Relaxed crystal structures

Cu2GaGe (Fm-3m), relaxed in r2SCAN:
{"group": "Fm-3m", "cell": {"a": 6.111}, "sites": [["Cu", "8c", 0.25, 0.25, 0.25], ["Ga", "4a", 0, 0, 0], ["Ge", "4b", 0.5, 0.5, 0.5]]}

Cu2GaGe (Pmmn), relaxed in r2SCAN:
{"group": "Pmmn", "origin": 2, "cell": {"a": 3.818, "b": 4.906, "c": 6.443}, "sites": [["Cu", "4e", 0.25, 0.5014, 0.2439], ["Ga", "2a", 0.25, 0.25, 0.5843], ["Ge", "2b", 0.25, 0.75, 0.9066]]}

Cu2Ga (R-3m), no spin, relaxed in r2SCAN:
{"group": "R-3m", "cell": {"a": 4.071, "c": 24.841}, "sites": [["Ga", "3a", 0, 0, 0], ["Cu", "6c", 0, 0, 0.0996], ["Ga", "6c", 0, 0, 0.1978], ["Cu", "6c", 0, 0, 0.2974], ["Cu", "6c", 0, 0, 0.4003]]}

Cu2Ga (P63/mmc), no spin, relaxed in r2SCAN:
{"group": "P6_3/mmc", "cell": {"a": 4.146, "c": 5.064}, "sites": [["Cu", "2a", 0, 0, 0], ["Cu", "2d", "1/3", "2/3", 0.75], ["Ga", "2c", "1/3", "2/3", 0.25]]}

Cu2GaGe (P-3m1), relaxed in r2SCAN:
{"group": "P-3m1", "cell": {"a": 4.086, "c": 84.53}, "sites": [["Ga", "2d", "1/3", "2/3", 0.0093], ["Cu", "2d", "2/3", "1/3", 0.0195], ["Cu", "2c", 0, 0, 0.0294], ["Cu", "2d", "1/3", "2/3", 0.0389], ["Ga", "2d", "2/3", "1/3", 0.0483], ["Cu", "2c", 0, 0, 0.06], ["Ga", "2d", "1/3", "2/3", 0.0708], ["Cu", "2d", "2/3", "1/3", 0.0786], ["Cu", "2c", 0, 0, 0.0902], ["Cu", "2d", "1/3", "2/3", 0.1009], ["Ga", "2d", "2/3", "1/3", 0.1082], ["Cu", "2c", 0, 0, 0.1203], ["Ga", "2d", "1/3", "2/3", 0.132], ["Cu", "2d", "2/3", "1/3", 0.1388], ["Cu", "2c", 0, 0, 0.1505], ["Cu", "2d", "1/3", "2/3", 0.162], ["Ga", "2d", "2/3", "1/3", 0.1686], ["Cu", "2c", 0, 0, 0.1806], ["Ga", "2d", "1/3", "2/3", 0.1928], ["Cu", "2d", "2/3", "1/3", 0.1993], ["Cu", "2c", 0, 0, 0.2107], ["Cu", "2d", "1/3", "2/3", 0.2225], ["Ga", "2d", "2/3", "1/3", 0.2293], ["Cu", "2c", 0, 0, 0.2409], ["Ga", "2d", "1/3", "2/3", 0.2528], ["Cu", "2d", "2/3", "1/3", 0.261], ["Cu", "2c", 0, 0, 0.2709], ["Cu", "2d", "1/3", "2/3", 0.282], ["Ga", "2d", "2/3", "1/3", 0.2917], ["Cu", "2c", 0, 0, 0.3015], ["Ge", "2d", "1/3", "2/3", 0.3119], ["Ge", "2d", "1/3", "2/3", 0.341], ["Ge", "2d", "2/3", "1/3", 0.3503], ["Ge", "2d", "2/3", "1/3", 0.3798], ["Ge", "2d", "1/3", "2/3", 0.3892], ["Ge", "2d", "1/3", "2/3", 0.4183], ["Ge", "2c", 0, 0, 0.4277], ["Ge", "2c", 0, 0, 0.4568], ["Ge", "2d", "2/3", "1/3", 0.4662], ["Ge", "2d", "2/3", "1/3", 0.4953]]}

Cu2GaGe (P-3m1), relaxed in r2SCAN:
{"group": "P-3m1", "cell": {"a": 4.078, "c": 77.394}, "sites": [["Ga", "2d", "1/3", "2/3", 0.0102], ["Cu", "2d", "2/3", "1/3", 0.0213], ["Cu", "2c", 0, 0, 0.0322], ["Cu", "2d", "1/3", "2/3", 0.0426], ["Ga", "2d", "2/3", "1/3", 0.0528], ["Cu", "2c", 0, 0, 0.0656], ["Ga", "2d", "1/3", "2/3", 0.0775], ["Cu", "2d", "2/3", "1/3", 0.0859], ["Cu", "2c", 0, 0, 0.0986], ["Cu", "2d", "1/3", "2/3", 0.1104], ["Ga", "2d", "2/3", "1/3", 0.1183], ["Cu", "2c", 0, 0, 0.1315], ["Ga", "2d", "1/3", "2/3", 0.1445], ["Cu", "2d", "2/3", "1/3", 0.1518], ["Cu", "2c", 0, 0, 0.1645], ["Cu", "2d", "1/3", "2/3", 0.1772], ["Ga", "2d", "2/3", "1/3", 0.1845], ["Cu", "2c", 0, 0, 0.1973], ["Ga", "2d", "1/3", "2/3", 0.211], ["Cu", "2d", "2/3", "1/3", 0.2181], ["Cu", "2c", 0, 0, 0.2302], ["Cu", "2d", "1/3", "2/3", 0.2436], ["Ga", "2d", "2/3", "1/3", 0.2513], ["Cu", "2c", 0, 0, 0.2627], ["Cu", "2d", "1/3", "2/3", 0.2768], ["Cu", "2d", "2/3", "1/3", 0.2835], ["Ga", "2c", 0, 0, 0.2947], ["Ge", "2c", 0, 0, 0.3263], ["Ge", "2d", "1/3", "2/3", 0.3366], ["Ge", "2d", "1/3", "2/3", 0.3685], ["Ge", "2d", "2/3", "1/3", 0.3787], ["Ge", "2d", "2/3", "1/3", 0.4106], ["Ge", "2c", 0, 0, 0.4209], ["Ge", "2c", 0, 0, 0.4527], ["Ge", "2d", "1/3", "2/3", 0.463], ["Ge", "2d", "1/3", "2/3", 0.4948]]}

Cu2GaGe (P-3m1), relaxed in r2SCAN:
{"group": "P-3m1", "cell": {"a": 4.081, "c": 85.597}, "sites": [["Ga", "2d", "1/3", "2/3", 0.0092], ["Cu", "2d", "2/3", "1/3", 0.0192], ["Cu", "2c", 0, 0, 0.0291], ["Cu", "2d", "1/3", "2/3", 0.0385], ["Ga", "2d", "2/3", "1/3", 0.0477], ["Cu", "2c", 0, 0, 0.0593], ["Ga", "2d", "1/3", "2/3", 0.0701], ["Cu", "2d", "2/3", "1/3", 0.0777], ["Cu", "2c", 0, 0, 0.0891], ["Cu", "2d", "1/3", "2/3", 0.0998], ["Ga", "2d", "2/3", "1/3", 0.1069], ["Cu", "2c", 0, 0, 0.119], ["Ga", "2d", "1/3", "2/3", 0.1306], ["Cu", "2d", "2/3", "1/3", 0.1371], ["Cu", "2c", 0, 0, 0.1487], ["Cu", "2d", "1/3", "2/3", 0.1603], ["Ga", "2d", "2/3", "1/3", 0.1666], ["Cu", "2c", 0, 0, 0.1785], ["Ga", "2d", "1/3", "2/3", 0.1907], ["Cu", "2d", "2/3", "1/3", 0.1968], ["Cu", "2c", 0, 0, 0.2083], ["Cu", "2d", "1/3", "2/3", 0.2203], ["Ga", "2d", "2/3", "1/3", 0.2264], ["Cu", "2c", 0, 0, 0.2379], ["Ga", "2d", "1/3", "2/3", 0.2509], ["Cu", "2d", "2/3", "1/3", 0.2576], ["Cu", "2c", 0, 0, 0.2672], ["Cu", "2d", "1/3", "2/3", 0.2804], ["Ga", "2d", "2/3", "1/3", 0.2891], ["Cu", "2c", 0, 0, 0.2955], ["Ge", "2c", 0, 0, 0.323], ["Ge", "2d", "1/3", "2/3", 0.3328], ["Ge", "2d", "1/3", "2/3", 0.3615], ["Ge", "2d", "2/3", "1/3", 0.371], ["Ge", "2d", "2/3", "1/3", 0.3997], ["Ge", "2c", 0, 0, 0.4091], ["Ge", "2c", 0, 0, 0.4378], ["Ge", "2d", "1/3", "2/3", 0.4472], ["Ge", "2d", "1/3", "2/3", 0.4763], ["Ge", "2c", 0, 0, 0.4857]]}

Cu7Ga4 (Pmm2), no spin, relaxed in r2SCAN:
{"group": "Pmm2", "cell": {"a": 4.076, "b": 5.016, "c": 7.061}, "sites": [["Cu", "1a", 0, 0, 0], ["Cu", "1b", 0, 0.5, 0.3321], ["Cu", "1c", 0.5, 0, 0.5067], ["Cu", "2g", 0, 0.2499, 0.6688], ["Cu", "2h", 0.5, 0.2511, 0.172], ["Ga", "1a", 0, 0, 0.3354], ["Ga", "1b", 0, 0.5, 0.9822], ["Ga", "1c", 0.5, 0, 0.8384], ["Ga", "1d", 0.5, 0.5, 0.5387]]}

Cu2Ga (I4/mmm), no spin, relaxed in r2SCAN:
{"group": "I4/mmm", "cell": {"a": 3.036, "c": 8.139}, "sites": [["Ga", "2a", 0, 0, 0], ["Cu", "4e", 0, 0, 0.3321]]}

Cu2GaGe (P21), relaxed in r2SCAN:
{"group": "P2_1", "cell": {"a": 6.029, "b": 4.799, "c": 4.208, "beta": 77}, "sites": [["Cu", "2a", 0.2566, 0.142, 0.7672], ["Cu", "2a", 0.2769, 0.8751, 0.2665], ["Ga", "2a", 0.8873, 0.8768, 0.6893], ["Ge", "2a", 0.6418, 0.1316, 0.253]]}

Cu2ZnGa (Pmn21), no spin, relaxed in r2SCAN:
{"group": "Pmn2_1", "cell": {"a": 4.198, "b": 4.647, "c": 5.247}, "sites": [["Cu", "2a", 0, 0.1653, 0], ["Cu", "2a", 0, 0.6674, 0.2438], ["Zn", "2a", 0, 0.6495, 0.7473], ["Ga", "2a", 0, 0.1543, 0.4956]]}

Cu2GaGe (R-3m), relaxed in r2SCAN:
{"group": "R-3m", "cell": {"a": 4.071, "c": 25.073}, "sites": [["Cu", "3a", 0, 0, 0], ["Ge", "6c", 0, 0, 0.2057], ["Cu", "6c", 0, 0, 0.3038], ["Ga", "6c", 0, 0, 0.4008], ["Cu", "3b", 0, 0, 0.5]]}

Cu2GaGe (P3m1), relaxed in r2SCAN:
{"group": "P3m1", "cell": {"a": 4.091, "c": 84.958}, "sites": [["Ga", "1a", 0, 0, 0], ["Cu", "1b", "1/3", "2/3", 0.0108], ["Cu", "1c", "2/3", "1/3", 0.0152], ["Cu", "1a", 0, 0, 0.0287], ["Cu", "1b", "1/3", "2/3", 0.0401], ["Ga", "1c", "2/3", "1/3", 0.045], ["Cu", "1a", 0, 0, 0.0585], ["Ga", "1b", "1/3", "2/3", 0.0702], ["Cu", "1c", "2/3", "1/3", 0.0762], ["Cu", "1a", 0, 0, 0.0884], ["Cu", "1b", "1/3", "2/3", 0.0999], ["Ga", "1c", "2/3", "1/3", 0.1059], ["Cu", "1a", 0, 0, 0.1184], ["Ga", "1b", "1/3", "2/3", 0.1304], ["Cu", "1c", "2/3", "1/3", 0.1365], ["Cu", "1a", 0, 0, 0.1484], ["Cu", "1b", "1/3", "2/3", 0.1601], ["Ga", "1c", "2/3", "1/3", 0.1662], ["Cu", "1a", 0, 0, 0.1784], ["Ga", "1b", "1/3", "2/3", 0.1906], ["Cu", "1c", "2/3", "1/3", 0.1967], ["Cu", "1a", 0, 0, 0.2084], ["Cu", "1b", "1/3", "2/3", 0.2202], ["Ga", "1c", "2/3", "1/3", 0.2264], ["Cu", "1a", 0, 0, 0.2384], ["Ga", "1b", "1/3", "2/3", 0.2506], ["Cu", "1c", "2/3", "1/3", 0.257], ["Cu", "1a", 0, 0, 0.2685], ["Cu", "1b", "1/3", "2/3", 0.2802], ["Ga", "1c", "2/3", "1/3", 0.2867], ["Cu", "1a", 0, 0, 0.2985], ["Ga", "1b", "1/3", "2/3", 0.3107], ["Cu", "1c", "2/3", "1/3", 0.3173], ["Cu", "1a", 0, 0, 0.3286], ["Cu", "1b", "1/3", "2/3", 0.3402], ["Ga", "1c", "2/3", "1/3", 0.3469], ["Cu", "1a", 0, 0, 0.3587], ["Ga", "1b", "1/3", "2/3", 0.3707], ["Cu", "1c", "2/3", "1/3", 0.3776], ["Cu", "1a", 0, 0, 0.3888], ["Cu", "1b", "1/3", "2/3", 0.4002], ["Ga", "1c", "2/3", "1/3", 0.4073], ["Cu", "1a", 0, 0, 0.4189], ["Ga", "1b", "1/3", "2/3", 0.4306], ["Cu", "1c", "2/3", "1/3", 0.4379], ["Cu", "1a", 0, 0, 0.449], ["Cu", "1b", "1/3", "2/3", 0.4602], ["Ga", "1c", "2/3", "1/3", 0.4675], ["Cu", "1a", 0, 0, 0.4791], ["Ga", "1b", "1/3", "2/3", 0.4906], ["Cu", "1c", "2/3", "1/3", 0.4982], ["Cu", "1a", 0, 0, 0.5094], ["Cu", "1b", "1/3", "2/3", 0.5199], ["Ga", "1c", "2/3", "1/3", 0.5278], ["Cu", "1a", 0, 0, 0.5399], ["Ga", "1b", "1/3", "2/3", 0.5503], ["Cu", "1c", "2/3", "1/3", 0.5587], ["Cu", "1a", 0, 0, 0.5709], ["Cu", "1b", "1/3", "2/3", 0.579], ["Ga", "1c", "2/3", "1/3", 0.588], ["Ge", "1c", "2/3", "1/3", 0.6168], ["Ge", "1a", 0, 0, 0.6261], ["Ge", "1a", 0, 0, 0.6551], ["Ge", "1b", "1/3", "2/3", 0.6645], ["Ge", "1b", "1/3", "2/3", 0.6935], ["Ge", "1c", "2/3", "1/3", 0.7028], ["Ge", "1c", "2/3", "1/3", 0.7318], ["Ge", "1a", 0, 0, 0.7412], ["Ge", "1a", 0, 0, 0.7701], ["Ge", "1b", "1/3", "2/3", 0.7795], ["Ge", "1b", "1/3", "2/3", 0.8085], ["Ge", "1c", "2/3", "1/3", 0.8178], ["Ge", "1c", "2/3", "1/3", 0.8468], ["Ge", "1a", 0, 0, 0.8562], ["Ge", "1a", 0, 0, 0.8852], ["Ge", "1b", "1/3", "2/3", 0.8945], ["Ge", "1b", "1/3", "2/3", 0.9235], ["Ge", "1c", "2/3", "1/3", 0.9328], ["Ge", "1c", "2/3", "1/3", 0.9619], ["Ge", "1a", 0, 0, 0.9712]]}

Cu2Ga (P21/m), no spin, relaxed in r2SCAN:
{"group": "P2_1/m", "cell": {"a": 5.247, "b": 4.189, "c": 6.918, "beta": 99.54}, "sites": [["Cu", "2e", 0.0494, 0.25, 0.2229], ["Cu", "2e", 0.2253, 0.25, 0.8894], ["Cu", "2e", 0.5496, 0.25, 0.2245], ["Cu", "2e", 0.8829, 0.25, 0.5567], ["Ga", "2e", 0.3622, 0.25, 0.556], ["Ga", "2e", 0.7318, 0.25, 0.8971]]}

Cu2GaGe (P21/m), relaxed in r2SCAN:
{"group": "P2_1/m", "cell": {"a": 6.866, "b": 4.117, "c": 43.914, "beta": 89.58}, "sites": [["Cu", "2e", 0.1112, 0.75, 0.0034], ["Cu", "2e", 0.5279, 0.25, 0.0166], ["Ga", "2e", 0.7416, 0.75, 0.0243], ["Ga", "2e", 0.1687, 0.25, 0.0379], ["Cu", "2e", 0.3864, 0.75, 0.0428], ["Cu", "2e", 0.8096, 0.25, 0.0552], ["Cu", "2e", 0.0244, 0.75, 0.063], ["Cu", "2e", 0.4513, 0.25, 0.0757], ["Cu", "2e", 0.6688, 0.75, 0.0821], ["Cu", "2e", 0.0973, 0.25, 0.0965], ["Ga", "2e", 0.3066, 0.75, 0.1015], ["Ga", "2e", 0.7443, 0.25, 0.1118], ["Cu", "2e", 0.9523, 0.75, 0.1229], ["Cu", "2e", 0.3916, 0.25, 0.1354], ["Ga", "2e", 0.6023, 0.75, 0.1446], ["Ga", "2e", 0.0384, 0.25, 0.1554], ["Cu", "2e", 0.2443, 0.75, 0.1624], ["Cu", "2e", 0.672, 0.25, 0.1763], ["Cu", "2e", 0.8904, 0.75, 0.1835], ["Cu", "2e", 0.3167, 0.25, 0.1962], ["Ga", "2e", 0.5239, 0.75, 0.2047], ["Ga", "2e", 0.9608, 0.25, 0.2166], ["Cu", "2e", 0.1662, 0.75, 0.2227], ["Cu", "2e", 0.6054, 0.25, 0.2341], ["Cu", "2e", 0.8137, 0.75, 0.2449], ["Cu", "2e", 0.2482, 0.25, 0.2561], ["Cu", "2e", 0.4528, 0.75, 0.2609], ["Cu", "2e", 0.9027, 0.25, 0.273], ["Ga", "2e", 0.1116, 0.75, 0.2838], ["Ga", "2e", 0.5489, 0.25, 0.2884], ["Ge", "2e", 0.1054, 0.75, 0.3404], ["Ge", "2e", 0.6026, 0.25, 0.3429], ["Ge", "2e", 0.7693, 0.75, 0.36], ["Ge", "2e", 0.2614, 0.25, 0.3605], ["Ge", "2e", 0.7615, 0.75, 0.4161], ["Ge", "2e", 0.2596, 0.25, 0.4165], ["Ge", "2e", 0.423, 0.75, 0.4346], ["Ge", "2e", 0.9218, 0.25, 0.4349], ["Ge", "2e", 0.4196, 0.75, 0.4907], ["Ge", "2e", 0.9186, 0.25, 0.4909]]}

Cu2GaGe (P3m1), no spin, relaxed in r2SCAN:
{"group": "P3m1", "cell": {"a": 4.081, "c": 34.771}, "sites": [["Ga", "1a", 0, 0, 0], ["Cu", "1b", "1/3", "2/3", 0.0259], ["Cu", "1c", "2/3", "1/3", 0.0378], ["Cu", "1a", 0, 0, 0.0704], ["Cu", "1b", "1/3", "2/3", 0.0975], ["Ga", "1c", "2/3", "1/3", 0.1105], ["Cu", "1a", 0, 0, 0.1433], ["Ga", "1b", "1/3", "2/3", 0.1713], ["Cu", "1c", "2/3", "1/3", 0.1872], ["Cu", "1a", 0, 0, 0.2165], ["Cu", "1b", "1/3", "2/3", 0.2438], ["Ga", "1c", "2/3", "1/3", 0.2599], ["Cu", "1a", 0, 0, 0.2899], ["Ga", "1b", "1/3", "2/3", 0.3181], ["Cu", "1c", "2/3", "1/3", 0.3352], ["Cu", "1a", 0, 0, 0.3635], ["Cu", "1b", "1/3", "2/3", 0.3895], ["Ga", "1c", "2/3", "1/3", 0.4078], ["Cu", "1a", 0, 0, 0.4378], ["Ga", "1b", "1/3", "2/3", 0.4636], ["Cu", "1c", "2/3", "1/3", 0.4833], ["Cu", "1a", 0, 0, 0.5137], ["Cu", "1b", "1/3", "2/3", 0.5335], ["Ga", "1c", "2/3", "1/3", 0.5549], ["Ge", "1c", "2/3", "1/3", 0.6254], ["Ge", "1a", 0, 0, 0.6482], ["Ge", "1a", 0, 0, 0.7192], ["Ge", "1b", "1/3", "2/3", 0.742], ["Ge", "1b", "1/3", "2/3", 0.8129], ["Ge", "1c", "2/3", "1/3", 0.8358], ["Ge", "1c", "2/3", "1/3", 0.9068], ["Ge", "1a", 0, 0, 0.9296]]}

Cu2GaGe (Cmcm), relaxed in r2SCAN:
{"group": "Cmcm", "cell": {"a": 4.007, "b": 61.827, "c": 4.026}, "sites": [["Cu", "4c", 0, 0.127, 0.25], ["Cu", "4c", 0, 0.2258, 0.25], ["Cu", "4c", 0, 0.3234, 0.25], ["Cu", "4c", 0, 0.6525, 0.25], ["Cu", "4c", 0, 0.7011, 0.25], ["Cu", "4c", 0, 0.7498, 0.25], ["Cu", "4c", 0, 0.7988, 0.25], ["Cu", "4c", 0, 0.8479, 0.25], ["Ga", "4c", 0, 0.1768, 0.25], ["Ga", "4c", 0, 0.2745, 0.25], ["Ga", "4c", 0, 0.3719, 0.25], ["Ga", "4c", 0, 0.8978, 0.25], ["Ge", "4c", 0, 0.0803, 0.25], ["Ge", "4c", 0, 0.4655, 0.25], ["Ge", "4c", 0, 0.5575, 0.25], ["Ge", "4c", 0, 0.9885, 0.25]]}

Cu2GaGe (P21/m), no spin, relaxed in r2SCAN:
{"group": "P2_1/m", "cell": {"a": 4.282, "b": 4.149, "c": 69.86, "beta": 91.47}, "sites": [["Ga", "2e", 0.5496, 0.25, 0.7049], ["Ga", "2e", 0.0724, 0.25, 0.7256], ["Cu", "2e", 0.5732, 0.25, 0.7442], ["Cu", "2e", 0.0832, 0.25, 0.7638], ["Cu", "2e", 0.5894, 0.25, 0.783], ["Ga", "2e", 0.1003, 0.25, 0.802], ["Cu", "2e", 0.6044, 0.25, 0.822], ["Ga", "2e", 0.136, 0.25, 0.8436], ["Cu", "2e", 0.6364, 0.25, 0.863], ["Cu", "2e", 0.1446, 0.25, 0.8824], ["Cu", "2e", 0.6514, 0.25, 0.9019], ["Ga", "2e", 0.1646, 0.25, 0.9213], ["Cu", "2e", 0.668, 0.25, 0.9407], ["Cu", "2e", 0.1775, 0.25, 0.9602], ["Cu", "2e", 0.6853, 0.25, 0.9795], ["Ga", "2e", 0.1997, 0.25, -0.0011], ["Cu", "2e", 0.6833, 0.25, 0.0205], ["Ga", "2e", 0.1949, 0.25, 0.0405], ["Cu", "2e", 0.7001, 0.25, 0.0594], ["Cu", "2e", 0.2097, 0.25, 0.0788], ["Cu", "2e", 0.7162, 0.25, 0.0981], ["Ga", "2e", 0.2271, 0.25, 0.117], ["Cu", "2e", 0.7318, 0.25, 0.1371], ["Ga", "2e", 0.2638, 0.25, 0.1584], ["Cu", "2e", 0.7636, 0.25, 0.1778], ["Cu", "2e", 0.2704, 0.25, 0.1971], ["Cu", "2e", 0.7765, 0.25, 0.2165], ["Ga", "2e", 0.2889, 0.25, 0.2363], ["Cu", "2e", 0.7934, 0.25, 0.2551], ["Cu", "2e", 0.2931, 0.25, 0.2757], ["Ge", "2e", 0.4185, 0.25, 0.3142], ["Ge", "2e", 0.9285, 0.25, 0.3333], ["Ge", "2e", 0.9384, 0.75, 0.3532], ["Ge", "2e", 0.4465, 0.75, 0.3725], ["Ge", "2e", 0.4548, 0.25, 0.3924], ["Ge", "2e", 0.9628, 0.25, 0.4117], ["Ge", "2e", 0.9712, 0.75, 0.4316], ["Ge", "2e", 0.4793, 0.75, 0.4509], ["Ge", "2e", 0.4877, 0.25, 0.4708], ["Ge", "2e", 0.9958, 0.25, 0.4901]]}
